Relaxed structures: R-3c Al2O3(01-12) on Immm RbO(011)

4 cells of Al2O3(01-12) on 5 of RbO(011), with [2-1-10] along [01-1]; the film is strained by +1.2% and −3.1% in the plane and +1.1% along its normal. The learned potential PET-MAD placed the film on the substrate, for up to three pairs of terminations. DFT then relaxed up to 6 Å on each side of the interface, with the rest of the substrate held and the rest of the film rigid, and the same atoms of each slab alone.

The interface (80 Al, 160 O and 40 Rb atoms), relaxed in r2SCAN+rVV10:
280
Lattice="0 9.2067 0 -10.3501 -4.6033 0 0 0 48" pbc="T T F"
Rb -8.293 1.628 6.596
Rb -4.153 1.628 6.596
Rb -0.013 1.628 6.596
Rb -6.223 6.231 6.596
Rb -2.083 6.231 6.596
O -6.226 -0.148 7.151
O -2.086 -0.148 7.151
O -8.296 4.455 7.151
O -4.156 4.455 7.151
O -0.016 4.455 7.151
O -6.228 0.84 8.299
O -2.087 0.84 8.299
O -8.297 5.443 8.299
O -4.157 5.443 8.299
O -0.017 5.443 8.299
Rb -8.292 -0.956 8.841
Rb -4.152 -0.956 8.841
Rb -6.222 3.648 8.841
Rb -2.082 3.648 8.841
Rb -0.012 8.251 8.841
Rb -6.21 0.906 11.163
Rb -2.07 0.906 11.163
Rb -8.28 5.509 11.163
Rb -4.14 5.509 11.163
Rb 0 5.509 11.163
O -8.28 -0.9 11.699
O -4.14 -0.9 11.699
O -6.21 3.704 11.699
O -2.07 3.704 11.699
O 0 8.307 11.699
O -8.28 0.08 12.855
O -4.14 0.08 12.855
O 0 0.08 12.855
O -6.21 4.683 12.855
O -2.07 4.683 12.855
Rb -6.21 -1.726 13.392
Rb -8.28 2.878 13.392
Rb -4.14 2.878 13.392
Rb 0 2.878 13.392
Rb -2.07 7.481 13.392
Rb -8.28 0.149 15.703
Rb -4.14 0.149 15.703
Rb 0 0.149 15.703
Rb -6.21 4.752 15.703
Rb -2.07 4.752 15.703
O -6.21 -1.656 16.24
O -8.28 2.947 16.24
O -4.14 2.947 16.24
O 0 2.947 16.24
O -2.07 7.55 16.24
O -6.21 -0.677 17.396
O -2.07 -0.677 17.396
O -8.28 3.927 17.396
O -4.14 3.926 17.396
O 0 3.926 17.396
Rb -8.282 -2.483 17.929
Rb -10.347 2.129 17.945
Rb -6.203 2.126 17.938
Rb -2.069 2.118 17.939
Rb -4.14 6.725 17.942
Rb -10.347 -0.603 20.239
Rb -6.171 -0.626 20.246
Rb -2.052 -0.645 20.293
Rb -8.261 3.981 20.267
Rb -4.106 4 20.265
O -8.266 -2.442 20.772
O -2.043 2.147 20.804
O -10.328 2.188 20.85
O -6.17 2.194 20.785
O -4.126 6.763 20.853
O -8.272 -1.386 21.838
O -6.163 3.183 21.915
O -2.033 3.192 21.885
O -4.143 -1.444 21.971
O -10.316 3.141 22.009
Rb -10.318 -3.261 22.43
Rb -8.207 1.319 22.405
Rb -4.098 1.319 22.429
Rb -2.048 5.932 22.509
Rb -6.263 5.953 22.46
O -8.371 -3.312 25.231
O -5.784 0.474 25.227
O -0.609 0.485 25.24
O -8.369 1.283 25.238
O -3.205 1.295 25.24
O -5.781 5.079 25.238
O -0.61 5.066 25.224
O -3.184 5.881 25.237
Al -7.449 -0.168 25.637
Al -2.279 -0.154 25.634
Al -10.046 1.926 25.602
Al -7.456 4.441 25.637
Al -2.277 4.424 25.644
Al -4.847 6.527 25.628
Al -10.037 -2.679 25.678
Al -4.884 1.927 25.659
O -6.382 -1.684 26.187
O -8.973 -1.162 26.205
O -3.795 -1.163 26.191
O -6.394 2.924 26.202
O -1.212 2.919 26.209
O -8.976 3.442 26.184
O -3.804 3.441 26.203
O -1.213 7.527 26.18
Al -7.846 -2.554 26.965
Al -5.267 -0.295 26.96
Al -7.868 2.046 26.962
Al -2.687 2.046 26.968
Al -5.272 4.322 26.966
Al -0.093 4.325 26.965
Al -2.675 6.65 26.962
Al -0.095 8.909 26.96
O -9.663 -3.296 27.402
O -7.08 0.441 27.391
O -1.907 0.441 27.393
O -9.67 1.325 27.385
O -4.496 1.313 27.398
O -7.078 5.048 27.394
O -1.9 5.046 27.394
O -4.488 5.923 27.39
O -7.936 -1.86 28.689
O -5.351 -0.987 28.687
O -7.941 2.745 28.688
O -2.765 2.744 28.691
O -5.352 3.619 28.69
O -0.174 3.618 28.69
O -2.762 7.347 28.688
O -0.178 8.219 28.687
Al -9.723 -2.579 29.076
Al -7.135 -0.265 29.072
Al -1.96 -0.266 29.073
Al -9.724 2.024 29.07
Al -4.55 2.025 29.076
Al -7.136 4.336 29.074
Al -1.959 4.337 29.074
Al -4.547 6.628 29.071
O -8.612 0.608 29.794
O -3.437 0.608 29.797
O -6.024 1.15 29.797
O -0.849 1.15 29.797
O -8.611 5.211 29.798
O -3.436 5.211 29.795
O -6.023 5.754 29.796
O -0.848 5.754 29.797
Al -7.5 -2.58 30.507
Al -10.087 -0.265 30.509
Al -4.912 -0.265 30.509
Al -7.5 2.023 30.507
Al -2.325 2.023 30.507
Al -10.087 4.338 30.509
Al -4.912 4.338 30.509
Al -2.325 6.626 30.507
O -9.286 -1.864 30.862
O -6.7 -0.98 30.86
O -9.286 2.739 30.862
O -4.111 2.739 30.862
O -6.7 3.623 30.86
O -1.525 3.623 30.86
O -4.111 7.342 30.862
O -1.525 8.226 30.86
O -10.168 -4.167 32.218
O -7.581 -3.283 32.216
O -10.168 0.437 32.218
O -4.993 0.437 32.218
O -7.581 1.32 32.216
O -2.406 1.32 32.216
O -4.993 5.04 32.218
O -2.406 5.923 32.216
Al -9.366 -2.567 32.571
Al -6.779 -0.279 32.57
Al -1.604 -0.279 32.57
Al -9.366 2.036 32.571
Al -4.191 2.036 32.571
Al -6.779 4.325 32.57
Al -1.604 4.325 32.57
Al -4.191 6.64 32.571
O -5.669 -1.694 33.292
O -8.254 -1.152 33.293
O -3.079 -1.152 33.293
O -5.669 2.909 33.292
O -0.494 2.909 33.292
O -8.254 3.452 33.293
O -3.079 3.452 33.293
O -0.494 7.512 33.292
Al -7.143 -2.567 34.017
Al -9.731 -0.279 34.015
Al -4.556 -0.279 34.015
Al -7.143 2.036 34.017
Al -1.968 2.036 34.017
Al -9.731 4.325 34.015
Al -4.556 4.325 34.015
Al -1.968 6.64 34.017
O -8.931 -3.282 34.369
O -6.342 0.437 34.37
O -1.167 0.437 34.37
O -8.931 1.321 34.369
O -3.756 1.321 34.369
O -6.342 5.041 34.37
O -1.167 5.041 34.37
O -3.756 5.925 34.369
O -7.224 -1.865 35.726
O -9.812 -0.982 35.724
O -4.637 -0.982 35.724
O -7.224 2.739 35.726
O -2.049 2.739 35.726
O -9.812 3.622 35.724
O -4.637 3.622 35.724
O -2.049 7.342 35.726
Al -9.01 -2.58 36.078
Al -6.422 -0.265 36.079
Al -1.247 -0.265 36.079
Al -9.01 2.023 36.078
Al -3.835 2.023 36.078
Al -6.422 4.338 36.079
Al -1.247 4.338 36.079
Al -3.835 6.626 36.078
O -7.9 0.607 36.8
O -2.725 0.607 36.8
O -5.309 1.15 36.801
O -0.134 1.15 36.801
O -7.9 5.21 36.8
O -2.725 5.21 36.8
O -5.309 5.753 36.801
O -0.134 5.753 36.801
Al -6.789 -2.58 37.521
Al -9.376 -0.265 37.522
Al -4.201 -0.265 37.522
Al -6.789 2.023 37.521
Al -1.614 2.023 37.521
Al -9.376 4.338 37.522
Al -4.201 4.338 37.522
Al -1.614 6.626 37.521
O -8.57 -1.857 37.9
O -5.984 -0.988 37.899
O -8.57 2.747 37.9
O -3.395 2.747 37.9
O -5.984 3.615 37.899
O -0.809 3.615 37.899
O -3.395 7.35 37.9
O -0.809 8.218 37.899
O -9.437 -4.157 39.197
O -9.437 0.447 39.197
O -4.262 0.447 39.197
O -6.849 1.311 39.195
O -1.674 1.311 39.195
O -4.262 5.05 39.197
O -6.849 5.914 39.195
O -1.674 5.914 39.195
Al -8.659 -2.547 39.63
Al -6.071 -0.298 39.63
Al -0.896 -0.298 39.63
Al -8.659 2.056 39.63
Al -3.483 2.056 39.63
Al -6.071 4.306 39.63
Al -0.896 4.306 39.63
Al -3.483 6.659 39.63
O -10.127 -1.684 40.406
O -4.952 -1.684 40.406
O -7.539 -1.162 40.406
O -10.127 2.919 40.406
O -4.952 2.919 40.406
O -7.539 3.442 40.406
O -2.364 3.442 40.406
O -2.364 8.045 40.406
Al -6.472 -2.698 40.946
Al -9.061 -0.148 40.947
Al -3.886 -0.148 40.947
Al -6.472 1.905 40.946
Al -1.297 1.905 40.946
Al -9.061 4.455 40.947
Al -3.886 4.455 40.947
Al -1.297 6.509 40.946
O -8.139 -3.311 41.36
O -5.551 0.464 41.359
O -0.376 0.464 41.359
O -8.139 1.293 41.36
O -2.964 1.293 41.36
O -5.551 5.068 41.359
O -0.376 5.068 41.359
O -2.964 5.896 41.36

The strained slab of R-3c Al2O3(01-12) alone (80 Al and 120 O atoms), relaxed in r2SCAN+rVV10:
200
Lattice="0 9.2067 0 -10.3501 -4.6033 0 0 0 30.24" pbc="T T F"
O -8.367 -3.315 7.058
O -5.78 0.458 7.058
O -0.605 0.458 7.058
O -8.367 1.288 7.058
O -3.192 1.288 7.058
O -5.78 5.062 7.058
O -0.604 5.061 7.058
O -3.192 5.891 7.057
Al -10.036 -2.702 7.466
Al -7.449 -0.155 7.466
Al -2.274 -0.155 7.466
Al -10.036 1.901 7.466
Al -4.861 1.901 7.466
Al -7.449 4.448 7.466
Al -2.273 4.449 7.466
Al -4.861 6.505 7.466
O -6.382 -1.691 8.014
O -8.969 -1.166 8.014
O -3.794 -1.166 8.014
O -6.382 2.913 8.015
O -1.207 2.913 8.014
O -8.969 3.437 8.014
O -3.794 3.437 8.014
O -1.206 7.516 8.014
Al -7.853 -2.556 8.783
Al -5.265 -0.301 8.784
Al -7.853 2.048 8.783
Al -2.678 2.048 8.783
Al -5.265 4.302 8.783
Al -0.09 4.302 8.783
Al -2.678 6.651 8.783
Al -0.09 8.906 8.783
O -9.665 -3.295 9.217
O -7.078 0.439 9.217
O -1.903 0.439 9.217
O -9.665 1.308 9.217
O -4.49 1.308 9.217
O -7.077 5.042 9.217
O -1.903 5.042 9.217
O -4.49 5.912 9.217
O -7.937 -1.864 10.511
O -5.349 -0.993 10.511
O -7.936 2.74 10.511
O -2.761 2.74 10.511
O -5.349 3.61 10.511
O -0.174 3.611 10.511
O -2.761 7.343 10.511
O -0.174 8.214 10.511
Al -9.721 -2.586 10.895
Al -7.133 -0.271 10.895
Al -1.958 -0.271 10.895
Al -9.721 2.018 10.895
Al -4.546 2.018 10.895
Al -7.133 4.332 10.895
Al -1.958 4.332 10.895
Al -4.546 6.621 10.895
O -8.609 0.603 11.619
O -3.434 0.603 11.619
O -6.021 1.145 11.62
O -0.846 1.144 11.62
O -8.609 5.206 11.619
O -3.434 5.206 11.619
O -6.021 5.748 11.62
O -0.846 5.748 11.62
Al -7.498 -2.585 12.329
Al -10.084 -0.27 12.331
Al -4.909 -0.271 12.331
Al -7.498 2.018 12.329
Al -2.323 2.018 12.329
Al -10.084 4.333 12.331
Al -4.909 4.333 12.331
Al -2.323 6.621 12.329
O -9.283 -1.87 12.684
O -6.698 -0.986 12.682
O -9.283 2.734 12.684
O -4.108 2.734 12.684
O -6.698 3.618 12.682
O -1.522 3.618 12.682
O -4.108 7.337 12.684
O -1.522 8.221 12.682
O -10.165 -4.172 14.039
O -7.579 -3.288 14.038
O -10.165 0.432 14.039
O -4.99 0.432 14.039
O -7.579 1.315 14.038
O -2.404 1.315 14.038
O -4.99 5.035 14.039
O -2.404 5.918 14.038
Al -9.363 -2.572 14.393
Al -6.777 -0.284 14.392
Al -1.602 -0.284 14.392
Al -9.363 2.031 14.393
Al -4.188 2.031 14.393
Al -6.777 4.319 14.392
Al -1.602 4.319 14.392
Al -4.188 6.635 14.393
O -5.666 -1.7 15.114
O -8.251 -1.157 15.115
O -3.076 -1.157 15.115
O -5.666 2.904 15.114
O -0.491 2.904 15.114
O -8.251 3.446 15.115
O -3.076 3.446 15.115
O -0.491 7.507 15.114
Al -7.14 -2.572 15.839
Al -9.729 -0.284 15.837
Al -4.553 -0.284 15.837
Al -7.14 2.031 15.839
Al -1.965 2.031 15.839
Al -9.729 4.32 15.837
Al -4.553 4.32 15.837
Al -1.965 6.635 15.839
O -8.928 -3.287 16.191
O -6.339 0.432 16.192
O -1.164 0.432 16.192
O -8.928 1.316 16.191
O -3.753 1.316 16.191
O -6.339 5.035 16.192
O -1.164 5.035 16.192
O -3.753 5.919 16.191
O -7.221 -1.87 17.548
O -9.809 -0.987 17.546
O -4.635 -0.987 17.546
O -7.221 2.733 17.548
O -2.046 2.733 17.548
O -9.809 3.617 17.546
O -4.635 3.617 17.546
O -2.046 7.337 17.548
Al -9.008 -2.586 17.9
Al -6.419 -0.271 17.901
Al -1.244 -0.271 17.901
Al -9.008 2.018 17.9
Al -3.833 2.018 17.9
Al -6.419 4.333 17.901
Al -1.244 4.333 17.901
Al -3.833 6.621 17.9
O -7.897 0.602 18.622
O -2.722 0.602 18.622
O -5.307 1.145 18.623
O -0.132 1.145 18.623
O -7.897 5.205 18.622
O -2.722 5.205 18.622
O -5.307 5.748 18.623
O -0.132 5.748 18.623
Al -6.786 -2.586 19.343
Al -9.373 -0.27 19.344
Al -4.198 -0.27 19.344
Al -6.786 2.018 19.343
Al -1.611 2.018 19.343
Al -9.373 4.333 19.344
Al -4.198 4.333 19.344
Al -1.611 6.621 19.343
O -8.567 -1.862 19.722
O -5.981 -0.994 19.721
O -8.567 2.741 19.722
O -3.392 2.741 19.722
O -5.981 3.61 19.721
O -0.806 3.61 19.721
O -3.392 7.345 19.722
O -0.806 8.213 19.721
O -9.435 -4.162 21.019
O -9.435 0.441 21.019
O -4.26 0.441 21.019
O -6.846 1.306 21.017
O -1.671 1.306 21.017
O -4.26 5.045 21.019
O -6.846 5.909 21.017
O -1.671 5.909 21.017
Al -8.656 -2.553 21.452
Al -6.068 -0.303 21.452
Al -0.893 -0.303 21.452
Al -8.656 2.051 21.452
Al -3.481 2.051 21.452
Al -6.068 4.301 21.452
Al -0.893 4.301 21.452
Al -3.481 6.654 21.452
O -10.124 -1.689 22.228
O -4.949 -1.689 22.228
O -7.536 -1.167 22.228
O -10.124 2.914 22.228
O -4.949 2.914 22.228
O -7.536 3.436 22.228
O -2.361 3.436 22.228
O -2.361 8.04 22.228
Al -6.47 -2.703 22.768
Al -9.058 -0.153 22.769
Al -3.883 -0.153 22.769
Al -6.47 1.9 22.768
Al -1.295 1.9 22.768
Al -9.058 4.45 22.769
Al -3.883 4.45 22.769
Al -1.295 6.503 22.768
O -8.136 -3.316 23.182
O -5.548 0.459 23.181
O -0.373 0.459 23.181
O -8.136 1.288 23.182
O -2.961 1.288 23.182
O -5.548 5.063 23.181
O -0.373 5.063 23.181
O -2.961 5.891 23.182
